Relaxed crystal structures

YZn (Pm-3m), relaxed in r2SCAN:
{"group": "Pm-3m", "cell": {"a": 3.566}, "sites": [["Y", "1a", 0, 0, 0], ["Zn", "1b", 0.5, 0.5, 0.5]]}

YCd (Pm-3m), relaxed in r2SCAN:
{"group": "Pm-3m", "cell": {"a": 3.737}, "sites": [["Y", "1a", 0, 0, 0], ["Cd", "1b", 0.5, 0.5, 0.5]]}

YCd2In (Fm-3m), relaxed in r2SCAN:
{"group": "Fm-3m", "cell": {"a": 7.224}, "sites": [["Y", "4a", 0, 0, 0], ["In", "4b", 0.5, 0.5, 0.5], ["Cd", "8c", 0.25, 0.25, 0.25]]}

YCd2In (P4/mmm), relaxed in r2SCAN:
{"group": "P4/mmm", "cell": {"a": 4.517, "c": 4.667}, "sites": [["Y", "1a", 0, 0, 0], ["In", "1c", 0.5, 0.5, 0], ["Cd", "2e", 0, 0.5, 0.5]]}

CaYCdIn (F-43m), relaxed in r2SCAN:
{"group": "F-43m", "cell": {"a": 7.554}, "sites": [["Y", "4a", 0, 0, 0], ["Ca", "4b", 0.5, 0.5, 0.5], ["Cd", "4c", 0.25, 0.25, 0.25], ["In", "4d", 0.75, 0.75, 0.75]]}

YHg2Tl (P4/mmm), relaxed in r2SCAN:
{"group": "P4/mmm", "cell": {"a": 4.605, "c": 4.623}, "sites": [["Y", "1a", 0, 0, 0], ["Tl", "1c", 0.5, 0.5, 0], ["Hg", "2e", 0, 0.5, 0.5]]}

YMg2In (P4/mmm), relaxed in r2SCAN:
{"group": "P4/mmm", "cell": {"a": 4.516, "c": 4.773}, "sites": [["Y", "1a", 0, 0, 0], ["In", "1c", 0.5, 0.5, 0], ["Mg", "2e", 0, 0.5, 0.5]]}

YMg2Tl (P4/mmm), relaxed in r2SCAN:
{"group": "P4/mmm", "cell": {"a": 4.523, "c": 4.791}, "sites": [["Y", "1a", 0, 0, 0], ["Tl", "1c", 0.5, 0.5, 0], ["Mg", "2e", 0, 0.5, 0.5]]}

YMgCdIn (Pmmm), relaxed in r2SCAN:
{"group": "Pmmm", "cell": {"a": 4.205, "b": 4.736, "c": 4.818}, "sites": [["Y", "1a", 0, 0, 0], ["In", "1f", 0.5, 0.5, 0], ["Cd", "1d", 0.5, 0, 0.5], ["Mg", "1g", 0, 0.5, 0.5]]}
